Relaxed structures: Ag(001) on TaN(10−10) (tungsten carbide structure)

The metal film is strained to fit the substrate, and the learned potential PET-MAD placed it. DFT then relaxed the substrate's upper half and the film's two nearest planes, with the rest of the film rigid.

The substrate's slab alone (44 N and 44 Ta atoms), relaxed in r2SCAN+rVV10:
88
Lattice="-5.8596 2.88 0 -8.7895 -11.5201 0 0 0 28.0519" pbc="T T F"
N -11.744 -8.658 5.5
N -8.814 -8.658 5.5
N -11.744 -5.778 5.5
N -8.814 -5.778 5.5
N -5.885 -5.778 5.5
N -8.815 -2.898 5.5
N -5.885 -2.898 5.5
N -2.955 -2.898 5.5
N -5.885 -0.018 5.5
N -2.955 -0.018 5.5
N -0.025 -0.018 5.5
Ta -10.278 -10.097 5.958
Ta -13.208 -7.217 5.958
Ta -10.278 -7.217 5.958
Ta -7.348 -7.217 5.958
Ta -10.278 -4.337 5.958
Ta -7.348 -4.337 5.958
Ta -4.418 -4.337 5.958
Ta -7.348 -1.457 5.958
Ta -4.418 -1.457 5.958
Ta -1.488 -1.457 5.958
Ta -4.418 1.423 5.958
Ta -11.719 -8.641 8.303
Ta -8.789 -8.641 8.303
Ta -11.719 -5.761 8.303
Ta -8.789 -5.761 8.303
Ta -5.859 -5.761 8.303
Ta -8.789 -2.881 8.303
Ta -5.859 -2.881 8.303
Ta -2.93 -2.881 8.303
Ta -5.859 -0.001 8.303
Ta -2.93 -0.001 8.303
Ta -5.859 2.879 8.303
N -10.254 -10.08 9.175
N -13.184 -7.2 9.175
N -10.254 -7.2 9.175
N -7.324 -7.2 9.175
N -10.254 -4.32 9.175
N -7.324 -4.32 9.175
N -4.395 -4.32 9.175
N -7.324 -1.44 9.175
N -4.395 -1.44 9.175
N -1.465 -1.44 9.175
N -4.395 1.44 9.175
Ta -13.184 -8.64 10.866
Ta -10.254 -8.64 10.866
Ta -7.324 -8.64 10.866
Ta -10.254 -5.76 10.866
Ta -7.324 -5.76 10.866
Ta -4.395 -5.76 10.866
Ta -7.324 -2.88 10.866
Ta -4.395 -2.88 10.866
Ta -7.324 0 10.866
Ta -4.395 0 10.866
Ta -1.465 0 10.866
N -8.789 -10.08 11.704
N -11.719 -7.2 11.704
N -8.789 -7.2 11.704
N -5.859 -7.2 11.704
N -8.789 -4.32 11.704
N -5.859 -4.32 11.704
N -8.789 -1.44 11.704
N -5.859 -1.44 11.704
N -2.929 -1.44 11.704
N -5.859 1.44 11.704
N -2.93 1.44 11.704
Ta -11.719 -8.641 13.458
Ta -8.789 -8.641 13.458
Ta -11.719 -5.761 13.458
Ta -8.789 -5.761 13.458
Ta -5.859 -5.761 13.458
Ta -8.789 -2.881 13.458
Ta -5.859 -2.881 13.458
Ta -2.929 -2.881 13.458
Ta -5.859 -0.001 13.458
Ta -2.929 -0.001 13.458
Ta -5.859 2.879 13.458
N -10.254 -10.081 14.061
N -13.184 -7.201 14.061
N -10.254 -7.201 14.061
N -7.324 -7.201 14.061
N -10.254 -4.321 14.061
N -7.324 -4.321 14.061
N -4.395 -4.321 14.061
N -7.324 -1.44 14.061
N -4.395 -1.441 14.061
N -1.465 -1.44 14.061
N -4.395 1.439 14.061

The strained film alone (44 Ag atoms), relaxed in r2SCAN+rVV10:
44
Lattice="-5.8596 2.88 0 -8.7895 -11.5201 0 0 0 28.0519" pbc="T T F"
Ag -10.103 -8.754 16.437
Ag -14.099 -8.231 16.437
Ag -7.973 -6.922 16.437
Ag -11.968 -6.398 16.437
Ag -5.842 -5.089 16.437
Ag -9.837 -4.565 16.437
Ag -3.711 -3.256 16.437
Ag -7.706 -2.733 16.437
Ag -1.58 -1.423 16.437
Ag -5.575 -0.9 16.437
Ag -3.445 0.933 16.437
Ag -8.105 -9.016 18.42
Ag -12.1 -8.492 18.42
Ag -5.974 -7.183 18.42
Ag -9.97 -6.659 18.42
Ag -7.839 -4.827 18.42
Ag -5.708 -2.994 18.42
Ag -9.703 -2.47 18.42
Ag -3.577 -1.161 18.42
Ag -7.572 -0.638 18.42
Ag -1.446 0.672 18.42
Ag -5.442 1.195 18.42
Ag -10.1 -8.751 20.433
Ag -14.095 -8.228 20.433
Ag -7.969 -6.919 20.433
Ag -11.964 -6.395 20.433
Ag -5.838 -5.086 20.433
Ag -9.833 -4.562 20.433
Ag -3.707 -3.253 20.433
Ag -7.703 -2.729 20.433
Ag -1.577 -1.42 20.433
Ag -5.572 -0.897 20.433
Ag -3.441 0.936 20.433
Ag -8.102 -9.013 22.471
Ag -12.097 -8.489 22.471
Ag -5.971 -7.18 22.471
Ag -9.966 -6.657 22.471
Ag -7.836 -4.824 22.471
Ag -5.705 -2.991 22.471
Ag -9.7 -2.468 22.471
Ag -3.574 -1.159 22.471
Ag -7.569 -0.635 22.471
Ag -1.443 0.674 22.471
Ag -5.439 1.198 22.471
